Relaxed surfaces of Cu2SnS3 (Cc)

Miller indices refer to the conventional cell with roughly a = 6.7 Å, b = 11.5 Å, c = 6.7 Å, beta = 109.5°. A slab's termination, or an adsorbate's site, needn't be the most stable one. Unless it was free, the lattice is the bulk crystal's, which may come from another functional.

A (13-2) slab (20 Cu, 30 S and 10 Sn atoms), relaxed in r2SCAN+rVV10 with the first 24 atoms held:
60
Lattice="8.5426 0 0 2.5876 11.1581 0 0 0 25.8298" pbc="T T F"
S 6.971 5.638 10.913
S 7.882 9.591 10.909
S 6.334 1.985 10.969
Cu 7.958 3.604 11.244
Sn 8.647 7.33 11.216
Cu 9.66 10.973 11.244
S 2.802 0.75 12.104
S 3.618 4.707 12.172
S 4.584 8.273 12.324
Cu 5.372 6.133 12.46
Cu 6.265 9.811 12.512
Sn 4.513 2.515 12.604
S 8.715 3.518 13.392
S 10.391 10.723 13.395
S 9.755 7.07 13.451
Sn 0.938 1.257 13.698
Cu 1.951 4.9 13.726
Cu 2.837 8.689 13.726
S 6.223 5.835 14.586
S 7.039 9.792 14.654
S 5.418 2.2 14.806
Cu 6.205 0.059 14.942
Cu 7.099 3.738 14.994
Sn 7.933 7.6 15.086
S 7.11 1.812 7.19
S 7.869 5.512 7.344
Sn 9.192 3.408 7.355
S 8.941 9.217 7.39
Cu 9.126 7.167 7.967
Cu 10.062 10.941 7.99
S 4.41 4.494 8.432
S 5.485 8.073 8.375
S 3.596 0.534 8.451
Sn 5.242 2.264 8.665
Cu 7.19 9.617 8.673
Cu 6.161 5.891 8.759
S 2.004 6.784 9.685
S 1.119 3.17 9.848
S 2.83 10.764 9.765
Cu 1.993 1.103 9.926
Cu 2.817 4.622 10.028
Sn 3.842 8.542 10.01
S 2.038 1.005 15.89
S 2.738 4.613 15.85
S 3.657 8.587 15.851
Cu 5.397 10.038 16.229
Cu 3.697 2.547 16.284
Sn 4.417 6.318 16.307
Cu 9.394 5.141 16.876
Cu 10.275 8.957 16.872
S 9.65 11.061 17.042
S 7.925 3.533 17.119
S 8.885 7.267 17.31
Sn 0.47 1.373 17.978
Cu 5.929 3.89 18.035
Cu 6.813 7.78 18.094
S 6.114 9.835 18.346
S 4.361 2.413 18.412
S 5.469 6.041 18.427
Sn 5.366 0.202 19.002

A (110) slab (8 Cu, 12 S and 4 Sn atoms), relaxed in r2SCAN+rVV10 with the first 10 atoms held:
24
Lattice="6.6119 0 0 -1.1155 6.5396 0 0 0 25.0488" pbc="T T F"
S 2.001 4.925 10.537
Sn -0.429 5.519 10.718
S 0.766 1.349 11.527
Cu 5.189 2.077 11.65
S 5.131 4.214 12.437
Cu 3.007 5.044 12.612
S 4.058 0.737 13.105
Cu 1.949 1.499 13.503
S 1.819 3.72 14.032
Cu -0.294 4.507 14.367
S 1.018 2.672 7.392
Cu 0.379 0.686 7.793
Cu 5.661 3.12 8.305
S 5.109 5.345 8.449
Cu 3.279 6.243 9.352
S 4.287 1.889 9.514
Sn 1.951 2.57 9.657
S 0.899 0.132 14.988
Sn 5.248 0.951 15.23
S 5.28 3.271 15.995
Sn 2.86 3.827 16.239
Cu 2.181 0.793 16.687
S 2.976 6.206 16.974
S 1.792 2.599 17.886

A (13-3) slab (24 Cu, 36 S and 12 Sn atoms), relaxed in r2SCAN+rVV10 with the first 36 atoms held:
72
Lattice="11.4542 0 0 3.7982 10.7948 0 0 0 25.8423" pbc="T T F"
S 10.091 3.391 10.967
Cu 4.266 4.726 11.017
S 6.058 8.684 11.039
S 10.115 8.691 11.041
S 13.817 8.903 11.049
Sn 8.088 9.977 11.049
Cu 4.31 10.144 11.038
Cu 11.874 10.15 11.036
S 6.052 3.31 11.056
Cu 11.935 4.776 11.059
S 2.359 3.477 11.172
Sn 7.985 4.74 11.162
Cu 2.349 2.051 12.949
S 4.364 6.087 12.88
Cu 9.994 7.422 12.93
S 0.591 0.592 12.955
S 7.988 0.585 12.952
S 4.293 0.804 12.962
Sn 10.018 1.879 12.962
Cu 6.24 2.045 12.951
S 11.78 6.006 12.969
Cu 6.209 7.472 12.972
S 8.087 6.173 13.086
Sn 13.713 7.435 13.075
S 10.093 8.783 14.794
Cu 4.268 10.118 14.844
S 2.262 3.281 14.866
S 6.319 3.288 14.868
S 10.021 3.5 14.875
Sn 4.292 4.574 14.875
Cu 8.077 4.747 14.863
Cu 11.968 4.741 14.865
S 6.054 8.702 14.882
Cu 11.937 10.168 14.886
S 13.815 8.869 14.999
Sn 7.987 10.131 14.989
Sn 11.796 10.317 6.885
S 13.872 8.758 7.199
S 10.043 8.638 7.387
S 6.2 8.891 7.377
Cu 8.158 9.633 7.817
Cu 4.29 9.774 7.828
Sn 2.333 2.527 8.818
Cu 6.233 7.447 9.049
S 4.341 0.703 9.11
S 11.814 5.921 9.119
Sn 13.813 7.249 9.096
S 8.153 0.643 9.179
S 0.555 0.695 9.212
S 4.411 6.009 9.154
S 8.077 6.055 9.161
Cu 10.018 7.302 9.196
Cu 10.066 1.622 9.591
Cu 6.279 1.631 9.665
Cu 2.345 1.63 16.332
Cu 6.238 1.64 16.329
S 0.405 0.668 16.683
S 8.163 0.7 16.749
Cu 6.194 7.246 16.68
S 8.025 5.919 16.809
S 4.28 6.04 16.776
S 12.036 5.955 16.78
Cu 13.859 7.319 16.758
Sn 10.022 7.245 16.86
S 4.297 0.797 16.958
Sn 9.976 2.424 17.266
Cu 8.047 9.664 18.145
Cu 11.995 9.71 18.059
S 6.215 8.56 18.541
S 13.774 8.582 18.632
S 10.04 8.856 18.644
Sn 4.289 10.003 18.776

A (023) slab (24 Cu, 36 S and 12 Sn atoms), relaxed in r2SCAN+rVV10 with the first 27 atoms held:
72
Lattice="6.6136 0 0 1.0763 18.2778 0 0 0 25.7524" pbc="T T F"
S 4.4 18.146 10.784
S 5.515 8.263 11.054
Cu 4.337 10.249 11.111
S 1.105 16.511 11.254
Cu 5.513 0.213 11.432
S 2.01 6.337 11.628
Cu 1.091 8.415 11.772
S 4.202 14.61 11.943
Cu 3.221 16.661 12.103
S 5.527 4.437 12.321
Sn 4.298 6.5 12.357
Sn 6.489 14.954 12.606
S 1.093 12.765 12.741
S 2.209 2.883 13.011
Cu 1.03 4.868 13.068
S 4.412 11.131 13.211
Cu 3.282 13.11 13.389
S 5.317 0.956 13.586
Cu 4.398 3.035 13.73
S 0.895 9.229 13.9
Cu 6.528 11.28 14.06
Sn 0.991 1.119 14.315
S 3.297 17.334 14.278
Sn 3.183 9.573 14.564
S 4.4 7.385 14.698
S 6.592 15.78 14.969
Cu 5.413 17.765 15.025
S 4.459 0.585 6.914
S 6.623 8.841 7.216
S 2.043 17.122 7.683
S 3.155 7.109 7.932
Cu 3.985 2.274 8.116
Cu 6.268 0.541 8.228
Sn 4.332 17.304 8.336
Cu 5.853 10.441 8.366
S 5.534 15.249 8.436
Cu 1.819 8.761 8.545
S 6.6 5.216 8.707
Sn 5.424 7.299 8.651
S 2.177 13.662 8.959
Cu 1.062 15.637 9.094
S 3.278 3.792 9.439
Cu 2.05 5.802 9.376
Cu 4.259 13.945 9.727
S 5.301 11.873 9.824
S 6.434 1.773 10.054
Cu 5.472 3.866 10.097
Sn 1.089 12.033 10.312
S 2.217 9.868 10.414
Sn 2.144 2.041 10.656
S 0.995 5.691 15.16
Cu 6.629 7.722 15.37
S 3.151 13.904 15.521
Cu 2.199 15.968 15.742
S 4.313 3.911 15.819
Cu 3.075 5.784 15.935
S 6.603 11.977 16.256
Cu 2.192 12.117 16.398
Sn 5.392 14.108 16.455
S 1.059 2.074 16.578
Cu 3.306 2.142 16.64
S 3.336 10.282 16.919
Cu 5.594 10.14 17.006
S 4.418 0.321 17.126
Sn 6.467 4.504 17.115
Cu 6.618 0.214 17.327
S 6.526 8.25 17.549
S 2.162 16.687 17.849
S 3.351 6.376 18.049
Sn 2.188 8.411 18.497
S 5.533 14.944 18.643
Sn 4.341 17.167 18.955

A (021) slab (12 Cu, 18 S and 6 Sn atoms), relaxed in r2SCAN+rVV10 with the first 12 atoms held:
36
Lattice="6.6136 0 0 1.0763 8.4745 0 0 0 26.3768" pbc="T T F"
Cu 4.398 5.284 11.361
S 1.105 8.357 11.383
Cu 2.145 0.407 12.067
S 5.317 3.375 12.193
Sn 0.991 3.855 12.765
S 4.202 6.989 12.873
Sn 6.489 7.601 13.302
S 2.221 2.009 13.685
Cu 4.337 2.736 14.149
S 1.093 5.721 14.432
Cu 3.282 6.327 14.848
S 5.515 0.949 15.016
S 3.347 3.618 7.151
S 2.172 7.067 7.906
Sn 4.55 7.915 8.098
Cu 0.13 0.441 8.325
Cu 5.029 4.253 8.371
S 6.459 2.54 8.694
Sn 2.209 2.991 9.081
S 5.52 6.039 9.539
Cu 1.089 6.652 9.834
S 3.295 1.079 10.222
Cu 5.486 1.694 10.583
S 2.206 4.835 10.82
Cu 1.08 1.424 15.559
S 4.418 4.474 15.627
Cu 6.497 5.118 16.34
S 3.075 8.008 16.377
S 1.104 3.243 16.916
Sn 5.377 8.439 17.02
Sn 3.321 3.898 17.739
S 6.571 6.635 18.006
Cu 2.147 6.788 18
Cu 6.199 2.464 18.148
S 4.284 1.78 18.748
S 3.315 5.552 19.377

A (22-1) slab (16 Cu, 24 S and 8 Sn atoms), relaxed in r2SCAN+rVV10 with the first 18 atoms held:
48
Lattice="6.6119 0 0 1.0766 12.6339 0 0 0 25.2828" pbc="T T F"
Cu 7.446 9.821 10.496
Cu 3.007 6.736 10.989
S 5.131 5.913 11.191
Cu 5.189 3.645 11.407
S 0.766 2.936 11.612
Sn 0.687 0.45 11.909
S 4.194 12.47 12.003
Sn 4.17 9.98 12.269
S 6.452 9.264 12.478
S 1.819 6.158 12.843
Cu 6.318 7.012 12.804
S 4.058 3.067 13.299
Cu 1.949 3.927 13.328
Cu 4.123 0.842 13.821
S 6.246 0.019 14.023
Cu 7.381 10.385 14.239
S 2.958 9.675 14.444
Sn 2.879 7.19 14.741
S 5.354 5.355 7.041
S 0.665 2.226 7.622
Cu 3.441 5.619 7.893
Cu 5.402 3.392 8.126
S 3.954 11.741 8.224
Cu 1.075 0.234 8.536
S 6.413 8.88 8.63
Sn 6.074 6.563 9.031
Cu 4.446 9.802 9.019
S 1.862 5.677 9.308
Sn 1.917 3.175 9.403
S 4.202 2.441 9.701
Cu 4.008 0.12 9.829
S 7.275 12.048 10.007
S 2.929 8.957 10.451
S 5.29 6.539 14.814
Sn 5.209 4.027 15.204
S 0.892 3.293 15.264
S 2.959 0.346 15.669
Cu 0.783 1.015 15.761
Cu 6.653 7.768 16.093
S 6.159 9.915 16.171
Cu 3.966 10.81 16.309
Cu 2.157 4.605 16.5
S 1.876 6.793 16.862
S 4.071 3.746 17.304
Sn 1.275 11.15 17.335
S 6.28 0.806 17.751
Sn 3.649 1.204 17.93
S 3.112 10.125 18.276
